Relaxed surfaces of Zr3Ru5Si2 (P4/mbm)

Miller indices refer to the conventional cell with roughly a = 9.8 Å, c = 3.3 Å. A slab's termination, or an adsorbate's site, needn't be the most stable one. Unless it was free, the lattice is the bulk crystal's, which may come from another functional.

A (110) slab (20 Ru, 8 Si and 12 Zr atoms), relaxed in RPBE:
40
Lattice="3.3294 0 0 0 13.9799 0 0 0 28.9799" pbc="T T F"
Zr 0 0.086 7.632
Ru 1.665 1.828 8.713
Zr 0 10.336 8.759
Ru 1.665 5.37 8.875
Si 0 3.646 8.969
Ru 1.665 12.862 9.356
Ru 1.665 7.946 9.486
Zr 0 1.119 10.979
Ru 1.665 3.511 10.989
Zr 0 5.866 11.044
Si 0 8.665 10.994
Ru 1.665 10.464 10.977
Si 0 12.233 10.98
Ru 1.665 12.984 12.474
Ru 1.665 8.008 12.558
Si 0 3.478 12.708
Zr 0 10.467 13.429
Ru 1.665 1.971 13.494
Ru 1.665 4.986 13.541
Zr 0 6.979 14.512
Zr 0 13.969 14.467
Ru 1.665 11.976 15.439
Ru 1.665 8.961 15.486
Zr 0 3.477 15.551
Si 0 10.468 16.272
Ru 1.665 1.018 16.422
Ru 1.665 5.994 16.506
Zr 0 12.856 17.936
Si 0 1.675 17.986
Ru 1.665 3.474 18.003
Si 0 5.243 18
Zr 0 8.109 18.001
Ru 1.665 10.501 17.991
Ru 1.665 0.956 19.493
Ru 1.665 5.872 19.624
Si 0 10.636 20.011
Ru 1.665 12.36 20.105
Zr 0 3.346 20.221
Ru 1.665 8.818 20.267
Zr 0 7.076 21.348

A (110) slab with H added as an adsorbate (1 H, 40 Ru, 16 Si and 24 Zr atoms), relaxed in RPBE with the first 42 atoms held:
81
Lattice="6.6589 0 0 0 13.9799 0 0 0 28.9799" pbc="T T F"
Zr 0 0.086 6.382
Zr 3.329 0.086 6.382
Ru 1.665 1.828 7.463
Ru 4.994 1.828 7.463
Zr 0 10.336 7.509
Zr 3.329 10.336 7.509
Ru 1.665 5.37 7.625
Ru 4.994 5.37 7.625
Si 0 3.646 7.719
Si 3.329 3.646 7.719
Ru 1.665 12.862 8.106
Ru 4.994 12.862 8.106
Ru 1.665 7.946 8.236
Ru 4.994 7.946 8.236
Zr 0 1.119 9.729
Zr 3.329 1.119 9.729
Ru 1.665 3.511 9.739
Ru 4.994 3.511 9.739
Si 0 8.665 9.744
Si 3.329 8.665 9.744
Ru 1.665 10.464 9.727
Ru 4.994 10.464 9.727
Si 0 12.233 9.73
Si 3.329 12.233 9.73
Zr 0 5.866 9.794
Zr 3.329 5.866 9.794
Ru 1.665 12.984 11.224
Ru 4.994 12.984 11.224
Ru 1.665 8.008 11.308
Ru 4.994 8.008 11.308
Si 0 3.478 11.458
Si 3.329 3.478 11.458
Ru 1.665 1.971 12.244
Ru 4.994 1.971 12.244
Zr 0 10.467 12.179
Zr 3.329 10.467 12.179
Ru 1.665 4.986 12.291
Ru 4.994 4.986 12.291
Zr 0 13.969 13.217
Zr 3.329 13.969 13.217
Zr 0 6.979 13.262
Zr 3.329 6.979 13.262
Ru 1.665 8.961 14.236
Ru 4.994 8.96 14.241
Ru 1.665 11.98 14.206
Ru 4.994 11.974 14.189
Zr -0.001 3.478 14.296
Zr 3.33 3.478 14.296
Si 0.003 10.47 15.022
Si 3.326 10.47 15.022
Ru 1.665 1.02 15.173
Ru 4.994 1.023 15.168
Ru 1.665 6.002 15.253
Ru 4.994 5.987 15.252
Si 3.33 1.674 16.731
Si 6.658 1.673 16.732
Ru 1.665 3.482 16.744
Si 0.004 5.248 16.737
Si 3.325 5.247 16.737
Ru 4.994 10.49 16.735
Zr 0.004 12.857 16.688
Zr 3.326 12.857 16.688
Ru 4.994 3.477 16.756
Zr 3.333 8.113 16.756
Zr 6.655 8.113 16.756
Ru 1.665 10.456 16.758
Ru 1.665 0.988 18.249
Ru 4.994 0.971 18.245
Ru 1.665 5.888 18.365
Ru 4.994 5.875 18.355
Si 0 10.653 18.732
Si 3.33 10.653 18.732
Ru 1.665 12.374 18.839
Ru 4.994 12.36 18.85
Zr -0.001 3.339 18.966
Zr 3.33 3.339 18.966
Ru 4.994 8.829 19.032
Ru 1.664 8.882 19.096
Zr 3.363 7.066 20.1
Zr 6.625 7.066 20.1
H 1.665 8.312 20.811

A (110) slab with H added as an adsorbate (1 H, 40 Ru, 16 Si and 24 Zr atoms), relaxed in RPBE with the first 42 atoms held:
81
Lattice="6.6589 0 0 0 13.9799 0 0 0 28.9799" pbc="T T F"
Zr 0 0.086 6.382
Zr 3.329 0.086 6.382
Ru 1.665 1.828 7.463
Ru 4.994 1.828 7.463
Zr 0 10.336 7.509
Zr 3.329 10.336 7.509
Ru 1.665 5.37 7.625
Ru 4.994 5.37 7.625
Si 0 3.646 7.719
Si 3.329 3.646 7.719
Ru 1.665 12.862 8.106
Ru 4.994 12.862 8.106
Ru 1.665 7.946 8.236
Ru 4.994 7.946 8.236
Zr 0 1.119 9.729
Zr 3.329 1.119 9.729
Ru 1.665 3.511 9.739
Ru 4.994 3.511 9.739
Si 0 8.665 9.744
Si 3.329 8.665 9.744
Ru 1.665 10.464 9.727
Ru 4.994 10.464 9.727
Si 0 12.233 9.73
Si 3.329 12.233 9.73
Zr 0 5.866 9.794
Zr 3.329 5.866 9.794
Ru 1.665 12.984 11.224
Ru 4.994 12.984 11.224
Ru 1.665 8.008 11.308
Ru 4.994 8.008 11.308
Si 0 3.478 11.458
Si 3.329 3.478 11.458
Ru 1.665 1.971 12.244
Ru 4.994 1.971 12.244
Zr 0 10.467 12.179
Zr 3.329 10.467 12.179
Ru 1.665 4.986 12.291
Ru 4.994 4.986 12.291
Zr 0 13.969 13.217
Zr 3.329 13.969 13.217
Zr 0 6.979 13.262
Zr 3.329 6.979 13.262
Ru 1.665 8.963 14.233
Ru 4.994 8.963 14.232
Ru 1.665 11.977 14.193
Ru 4.994 11.977 14.19
Zr 0.001 3.476 14.298
Zr 3.328 3.476 14.298
Si 0.001 10.469 15.02
Si 3.328 10.469 15.02
Ru 1.665 1.003 15.186
Ru 4.994 1.031 15.177
Ru 1.665 6 15.256
Ru 4.994 5.992 15.256
Si 0.002 1.678 16.745
Si 3.327 1.678 16.745
Ru 1.665 3.476 16.726
Si 0.001 5.25 16.743
Si 3.329 5.25 16.743
Zr 0 8.114 16.743
Zr 3.33 8.114 16.743
Ru 1.665 10.495 16.741
Ru 4.994 10.496 16.733
Zr 0.007 12.858 16.685
Zr 3.322 12.858 16.685
Ru 4.994 3.476 16.772
Ru 4.994 0.932 18.224
Ru 1.665 1.019 18.276
Ru 1.665 5.853 18.38
Ru 4.994 5.874 18.376
Si 0.004 10.631 18.746
Si 3.325 10.631 18.746
Ru 1.665 12.345 18.846
Ru 4.994 12.33 18.852
Zr 3.333 3.383 18.975
Zr 6.655 3.383 18.975
Ru 1.665 8.809 19.013
Ru 4.994 8.824 19.02
H 1.665 1.988 19.778
Zr 3.334 7.086 20.101
Zr 6.655 7.086 20.101

A (110) slab with H added as an adsorbate (1 H, 40 Ru, 16 Si and 24 Zr atoms), relaxed in RPBE with the first 42 atoms held:
81
Lattice="6.6589 0 0 0 13.9799 0 0 0 28.9799" pbc="T T F"
Zr 0 0.086 6.382
Zr 3.329 0.086 6.382
Ru 1.665 1.828 7.463
Ru 4.994 1.828 7.463
Zr 0 10.336 7.509
Zr 3.329 10.336 7.509
Ru 1.665 5.37 7.625
Ru 4.994 5.37 7.625
Si 0 3.646 7.719
Si 3.329 3.646 7.719
Ru 1.665 12.862 8.106
Ru 4.994 12.862 8.106
Ru 1.665 7.946 8.236
Ru 4.994 7.946 8.236
Zr 0 1.119 9.729
Zr 3.329 1.119 9.729
Ru 1.665 3.511 9.739
Ru 4.994 3.511 9.739
Si 0 8.665 9.744
Si 3.329 8.665 9.744
Ru 1.665 10.464 9.727
Ru 4.994 10.464 9.727
Si 0 12.233 9.73
Si 3.329 12.233 9.73
Zr 0 5.866 9.794
Zr 3.329 5.866 9.794
Ru 1.665 12.984 11.224
Ru 4.994 12.984 11.224
Ru 1.665 8.008 11.308
Ru 4.994 8.008 11.308
Si 0 3.478 11.458
Si 3.329 3.478 11.458
Ru 1.665 1.971 12.244
Ru 4.994 1.971 12.244
Zr 0 10.467 12.179
Zr 3.329 10.467 12.179
Ru 1.665 4.986 12.291
Ru 4.994 4.986 12.291
Zr 0 13.969 13.217
Zr 3.329 13.969 13.217
Zr 0 6.979 13.262
Zr 3.329 6.979 13.262
Ru 1.665 8.966 14.227
Ru 4.994 8.964 14.234
Ru 1.665 11.983 14.2
Ru 4.994 11.976 14.188
Zr 0 3.478 14.299
Zr 3.33 3.477 14.299
Si 0.001 10.471 15.018
Si 3.328 10.472 15.018
Ru 1.665 1.017 15.19
Ru 4.994 1.019 15.175
Ru 1.665 5.99 15.251
Ru 4.994 5.995 15.255
Si 3.334 1.681 16.741
Si 6.654 1.681 16.741
Si 3.33 5.251 16.744
Si 6.658 5.251 16.744
Zr 3.331 8.11 16.742
Zr 6.658 8.11 16.742
Ru 1.665 10.468 16.738
Ru 4.994 10.501 16.734
Zr 0.013 12.856 16.693
Zr 3.317 12.856 16.693
Ru 1.665 3.478 16.756
Ru 4.994 3.478 16.754
Ru 4.994 0.946 18.233
Ru 1.665 1.026 18.298
Ru 1.665 5.879 18.368
Ru 4.994 5.872 18.374
Si 3.339 10.634 18.737
Si 6.65 10.634 18.736
Ru 1.665 12.335 18.863
Ru 4.995 12.347 18.86
Zr 0.002 3.373 18.973
Zr 3.327 3.373 18.973
Ru 1.665 8.826 19.028
Ru 4.995 8.818 19.014
H 1.664 0.036 19.736
Zr 0.002 7.088 20.099
Zr 3.326 7.087 20.1

A (110) slab with H added as an adsorbate (1 H, 40 Ru, 16 Si and 24 Zr atoms), relaxed in RPBE with the first 42 atoms held:
81
Lattice="6.6589 0 0 0 13.9799 0 0 0 28.9799" pbc="T T F"
Zr 0 0.086 6.382
Zr 3.329 0.086 6.382
Ru 1.665 1.828 7.463
Ru 4.994 1.828 7.463
Zr 0 10.336 7.509
Zr 3.329 10.336 7.509
Ru 1.665 5.37 7.625
Ru 4.994 5.37 7.625
Si 0 3.646 7.719
Si 3.329 3.646 7.719
Ru 1.665 12.862 8.106
Ru 4.994 12.862 8.106
Ru 1.665 7.946 8.236
Ru 4.994 7.946 8.236
Zr 0 1.119 9.729
Zr 3.329 1.119 9.729
Ru 1.665 3.511 9.739
Ru 4.994 3.511 9.739
Si 0 8.665 9.744
Si 3.329 8.665 9.744
Ru 1.665 10.464 9.727
Ru 4.994 10.464 9.727
Si 0 12.233 9.73
Si 3.329 12.233 9.73
Zr 0 5.866 9.794
Zr 3.329 5.866 9.794
Ru 1.665 12.984 11.224
Ru 4.994 12.984 11.224
Ru 1.665 8.008 11.308
Ru 4.994 8.008 11.308
Si 0 3.478 11.458
Si 3.329 3.478 11.458
Ru 1.665 1.971 12.244
Ru 4.994 1.971 12.244
Zr 0 10.467 12.179
Zr 3.329 10.467 12.179
Ru 1.665 4.986 12.291
Ru 4.994 4.986 12.291
Zr 0 13.969 13.217
Zr 3.329 13.969 13.217
Zr 0 6.979 13.262
Zr 3.329 6.979 13.262
Ru 1.665 8.964 14.235
Ru 4.994 8.963 14.236
Ru 1.665 11.975 14.189
Ru 4.994 11.977 14.188
Zr 3.331 3.479 14.296
Zr 6.658 3.479 14.296
Si 0 10.472 15.019
Si 3.329 10.472 15.019
Ru 1.665 1.012 15.167
Ru 4.994 1.024 15.165
Ru 1.665 6.014 15.287
Ru 4.994 5.99 15.255
Si 0 1.671 16.722
Si 3.329 1.671 16.722
Ru 1.665 3.475 16.722
Zr 3.333 8.115 16.734
Zr 6.655 8.115 16.734
Ru 1.665 10.495 16.738
Ru 4.994 10.496 16.735
Zr 0.001 12.858 16.683
Zr 3.328 12.858 16.683
Ru 4.994 3.475 16.761
Si 3.334 5.242 16.757
Si 6.654 5.242 16.757
Ru 1.665 0.982 18.242
Ru 4.994 0.965 18.236
Ru 1.665 5.813 18.42
Ru 4.994 5.905 18.353
Si 0.004 10.653 18.741
Si 3.325 10.653 18.741
Ru 1.665 12.372 18.845
Ru 4.994 12.36 18.848
Zr 3.339 3.302 18.964
Zr 6.649 3.302 18.964
Ru 1.665 8.826 19.02
Ru 4.994 8.839 19.026
H 1.665 4.801 19.853
Zr 3.348 7.16 20.107
Zr 6.64 7.16 20.107
